Relaxed structures from a DFT study of the aqueous equilibrium [Au(H2O)2]⁺ + CH4N2S ⇌ [Au(CH4N2S)(H2O)]⁺ + H2O; ligand, in any protonation state: thiourea

They can include metastable forms and fragments. Learned potentials proposed many of the starting structures.

A dissolved species (1 C, 4 H, 2 N and 1 S atoms, singlet), relaxed in B3LYP-D4 in a continuum of water:
8
pbc="F F F"
N -0.871 0.044 0.788
C 0.145 0.424 -0.009
N 0.702 -0.529 -0.78
S 0.699 2.034 -0.042
H -1.318 0.727 1.389
H -1.204 -0.917 0.814
H 0.376 -1.493 -0.763
H 1.471 -0.289 -1.396

A dissolved species with 12 outer waters (1 C, 28 H, 2 N, 12 O and 1 S atoms, singlet), relaxed in B3LYP-D4 in a continuum of water:
44
pbc="F F F"
N 2.24 0.412 2.465
C 2.253 0.389 1.128
N 1.483 -0.516 0.508
S 3.228 1.495 0.239
H 2.804 1.101 2.949
H 1.629 -0.214 3.012
H 0.881 -1.147 1.03
H 1.461 -0.566 -0.504
O -0.798 -3.206 0.864
H 0.023 -3.429 1.327
H -1.124 -2.379 1.303
O 2.193 -2.258 -2.456
H 2.348 -1.283 -2.564
H 2.772 -2.523 -1.726
O -1.698 1.072 0.183
H -0.946 1.684 0.017
H -1.783 0.57 -0.659
O 0.175 5.534 -0.638
H 0.229 4.548 -0.65
H -0.622 5.73 -0.123
O -1.74 -0.331 -2.217
H -1.287 -1.214 -2.088
H -2.569 -0.516 -2.684
O -1.637 -0.902 2.044
H -2.552 -0.927 2.408
H -1.611 -0.148 1.399
O 0.365 2.78 -0.691
H 1.256 2.474 -0.409
H 0.261 2.424 -1.606
O -0.464 -2.634 -1.814
H -0.524 -2.849 -0.852
H 0.497 -2.511 -2.006
O 2.554 0.424 -2.77
H 2.808 0.777 -1.887
H 1.669 0.818 -2.948
O 0.028 1.515 -3.114
H -0.668 0.842 -2.899
H -0.251 1.945 -3.937
O -4.175 -1.071 3.136
H -4.33 -0.384 3.804
H -4.884 -0.94 2.487
O 0.349 -1.257 3.873
H 0.551 -2.203 3.833
H -0.393 -1.126 3.231

A dissolved species with 12 outer waters (1 C, 28 H, 2 N, 12 O and 1 S atoms, singlet), relaxed in B3LYP-D4 in a continuum of water:
44
pbc="F F F"
N -0.32 1.405 3.349
C 0.67 1.632 2.474
N 1.301 0.577 1.947
S 1.107 3.244 2.055
H -0.844 2.196 3.707
H -0.713 0.47 3.489
H 0.975 -0.386 2.088
H 2.011 0.729 1.239
O -1.873 -1.121 3.154
H -2.231 -0.709 2.325
H -2.631 -1.52 3.606
O -0.612 -1.387 -0.657
H -0.109 -0.623 -1.02
H -0.382 -2.183 -1.199
O 0.994 -4.619 0.628
H 0.763 -3.813 1.152
H 1.946 -4.743 0.762
O -2.569 -0.021 0.754
H -1.996 -0.596 0.199
H -2.212 0.881 0.589
O 0.161 -3.696 -1.891
H 0.908 -3.354 -2.436
H 0.56 -4.073 -1.074
O -1.384 2.409 -0.014
H -0.754 2.855 0.588
H -1.939 3.125 -0.406
O 0.286 -2.216 1.778
H -0.029 -1.888 0.897
H -0.476 -2.044 2.374
O -2.987 4.32 -1.184
H -3.461 4.872 -0.543
H -2.484 4.952 -1.723
O 0.441 1.007 -1.556
H -0.262 1.538 -1.111
H 1.286 1.429 -1.275
O 2.035 -2.482 -3.536
H 1.562 -1.628 -3.709
H 2.853 -2.228 -3.084
O 0.575 -0.206 -3.991
H 0.496 0.31 -3.15
H 0.959 0.41 -4.633
O 2.647 2.448 -0.687
H 3.456 1.968 -0.449
H 2.277 2.76 0.174

A dissolved species with 12 outer waters (1 C, 28 H, 2 N, 12 O and 1 S atoms, singlet), relaxed in B3LYP-D4 in a continuum of water:
44
pbc="F F F"
N 1.284 -1.033 0.4
C 2.134 -0.28 -0.3
N 2.709 -0.814 -1.385
S 2.502 1.341 0.179
H 0.757 -0.64 1.182
H 1.01 -1.964 0.058
H 2.473 -1.76 -1.674
H 3.345 -0.276 -1.982
O -3.051 -3.583 2.088
H -2.648 -3.022 2.801
H -4.008 -3.52 2.228
O 0.284 -3.534 -0.725
H 0.406 -4.345 -0.208
H -0.664 -3.289 -0.596
O 0.024 2.272 -3.517
H -0.092 1.42 -3.963
H -0.281 2.119 -2.588
O 0.553 2.277 2.71
H 1.193 2.001 2.019
H -0.059 2.888 2.235
O 4.308 0.598 -3.438
H 3.765 1.415 -3.312
H 5.213 0.864 -3.216
O -1.228 3.775 1.177
H -1.04 3.231 0.373
H -0.94 4.672 0.948
O 2.677 2.715 -2.799
H 1.762 2.566 -3.136
H 2.638 2.392 -1.872
O -2.245 0.045 0.116
H -3.16 0.354 0.192
H -2.303 -0.916 -0.124
O -0.575 2.001 -0.846
H 0.323 1.796 -0.506
H -1.14 1.241 -0.568
O -2.301 -2.641 -0.329
H -2.619 -3.003 0.543
H -2.937 -2.954 -0.99
O -0.724 -0.148 2.428
H -0.339 0.737 2.637
H -1.32 -0.002 1.658
O -1.823 -2.053 3.988
H -2.44 -1.652 4.619
H -1.424 -1.29 3.493

A dissolved species (1 Au, 1 C, 6 H, 2 N, 1 O and 1 S atoms, charge +1, singlet), relaxed in B3LYP-D4 in a continuum of water:
12
pbc="F F F"
Au -0.179 -1.85 0.275
N -0.122 1.314 -0.812
C 0.348 1.367 0.429
N 0.726 2.537 0.942
S 0.505 -0.028 1.459
H -0.417 0.432 -1.22
H -0.193 2.157 -1.38
H 1.094 2.602 1.887
H 0.663 3.395 0.397
O -0.802 -3.6 -0.773
H -0.091 -4.258 -0.873
H -1.534 -4.066 -0.331

A dissolved species (1 Au, 1 C, 6 H, 2 N, 1 O and 1 S atoms, charge +1, singlet), relaxed in B3LYP-D4 in a continuum of water:
12
pbc="F F F"
Au -1.412 1.18 0.371
N 1.884 -1.878 0.88
C 1.009 -1 0.39
N 1.007 -0.727 -0.909
S -0.087 -0.268 1.528
H 1.904 -2.104 1.87
H 2.553 -2.347 0.272
H 1.665 -1.183 -1.541
H 0.346 -0.062 -1.3
O -2.688 2.545 -0.657
H -3.634 2.37 -0.506
H -2.546 3.473 -0.398

A dissolved species (1 Au, 1 C, 6 H, 2 N, 1 O and 1 S atoms, charge +1, singlet), relaxed in B3LYP-D4 in a continuum of water:
12
pbc="F F F"
Au 1.661 1.016 0.189
N -0.879 -1.117 -0.254
C -1.451 0.067 -0.071
N -2.78 0.164 -0.049
S -0.555 1.546 0.138
H 0.132 -1.208 -0.289
H -1.443 -1.958 -0.371
H -3.239 1.057 0.106
H -3.369 -0.656 -0.187
O 3.768 0.697 0.255
H 4.099 0.192 -0.509
H 4.054 0.201 1.043

A dissolved species with 12 outer waters (1 Au, 1 C, 30 H, 2 N, 13 O and 1 S atoms, charge +1, singlet), relaxed in B3LYP-D4 in a continuum of water:
48
pbc="F F F"
Au -2.439 -1.943 1.171
N -2.401 1.411 1.334
C -1.483 0.937 2.167
N -0.452 1.687 2.532
S -1.614 -0.661 2.883
H -3.211 0.846 1.101
H -2.203 2.247 0.766
H 0.376 1.261 2.955
H -0.342 2.643 2.181
O -3.099 -3.162 -0.413
H -3.196 -2.575 -1.225
H -2.362 -3.808 -0.636
O 2.478 2.396 0.545
H 1.909 1.903 -0.079
H 2.516 1.814 1.341
O 2.29 0.629 2.687
H 3.066 0.289 3.187
H 2.016 -0.089 2.077
O -1.063 -4.737 -1.023
H -0.327 -4.078 -1.102
H -0.808 -5.319 -0.291
O -3.221 -1.575 -2.527
H -3.754 -0.787 -2.342
H -2.288 -1.245 -2.616
O 0.104 -0.404 -5.34
H 1.035 -0.151 -5.443
H 0.009 -1.2 -5.887
O 1.091 -0.995 0.719
H 0.788 -0.2 0.211
H 0.335 -1.218 1.291
O 0.385 1.079 -0.935
H -0.253 1.815 -0.808
H 0.01 0.506 -1.645
O -1.246 3.323 -0.441
H -1.511 3.92 -1.156
H -0.598 3.822 0.117
O 0.797 -2.764 -1.352
H 1.663 -3.024 -1.7
H 0.984 -2.194 -0.562
O -0.62 -0.793 -2.704
H -0.331 -0.689 -3.641
H -0.095 -1.542 -2.336
O 4.481 -0.309 4.124
H 4.344 -0.262 5.084
H 5.285 0.213 3.969
O 0.614 4.213 1.304
H 0.949 5.115 1.42
H 1.391 3.653 1.036
